Relaxed structures from a DFT study of ZrCl4 adsorbed on Si(111), with one Cl on each top Si atom

They can include metastable forms and reference structures, such as a clean host or a free molecule. Learned potentials proposed many of the starting structures, and made any amorphous part.

A slab (Cl13H9Si54Zr), relaxed in r2SCAN+rVV10 with the first 27 atoms held:
77
Lattice="11.531 0 0 -5.7655 9.9862 0 0 0 32" pbc="T T F"
H 1.921 1.11 5
H 5.765 1.11 5
H 9.609 1.11 5
H 0 4.439 5
H 3.843 4.439 5
H 7.687 4.439 5
H -1.922 7.767 5
H 1.921 7.767 5
H 5.765 7.767 5
Si 1.922 1.11 6.495
Si 5.766 1.11 6.495
Si 9.609 1.11 6.495
Si 0 4.438 6.495
Si 3.844 4.438 6.495
Si 7.687 4.438 6.495
Si -1.922 7.767 6.495
Si 1.922 7.767 6.495
Si 5.766 7.767 6.495
Si 0 0 7.28
Si 3.844 0 7.28
Si 7.687 0 7.28
Si -1.922 3.329 7.28
Si 1.922 3.329 7.28
Si 5.766 3.329 7.28
Si -3.844 6.657 7.28
Si 0 6.657 7.28
Si 3.844 6.657 7.28
Si 0.001 0 9.629
Si 7.687 0 9.629
Si -1.921 3.329 9.629
Si 1.922 3.328 9.628
Si 5.767 3.328 9.628
Si -3.842 6.658 9.629
Si -0.001 6.658 9.629
Si 3.844 6.658 9.628
Si -1.921 9.985 9.628
Si 0.001 2.218 10.416
Si 3.845 2.218 10.412
Si 7.689 2.218 10.416
Si -1.921 5.547 10.418
Si 1.922 5.548 10.412
Si 5.767 5.548 10.412
Si -3.843 8.876 10.418
Si 0.001 8.876 10.418
Si 3.845 8.876 10.416
Si 0.001 2.219 12.772
Si 3.845 2.214 12.766
Si 7.689 2.219 12.772
Si -1.921 5.548 12.774
Si 1.919 5.55 12.766
Si 5.77 5.55 12.766
Si -3.843 8.876 12.774
Si 0.001 8.876 12.774
Si 3.845 8.876 12.772
Si 1.923 1.109 13.543
Si 5.768 1.109 13.543
Si 9.611 1.109 13.543
Si 0.001 4.437 13.543
Si 3.845 4.438 13.518
Si 7.688 4.437 13.543
Si -1.92 7.766 13.546
Si 1.924 7.766 13.543
Si 5.766 7.766 13.543
Cl 1.931 1.116 15.604
Cl 5.761 1.116 15.604
Cl 9.611 1.108 15.605
Cl 0.012 4.439 15.605
Cl 3.846 4.437 15.586
Cl 7.679 4.439 15.605
Cl -1.92 7.766 15.608
Cl 1.928 7.756 15.604
Cl 5.764 7.756 15.604
Cl 3.847 2.234 18.613
Cl 1.936 5.539 18.614
Cl 5.754 5.541 18.614
Zr 3.846 4.438 19.354
Cl 3.847 4.437 21.675
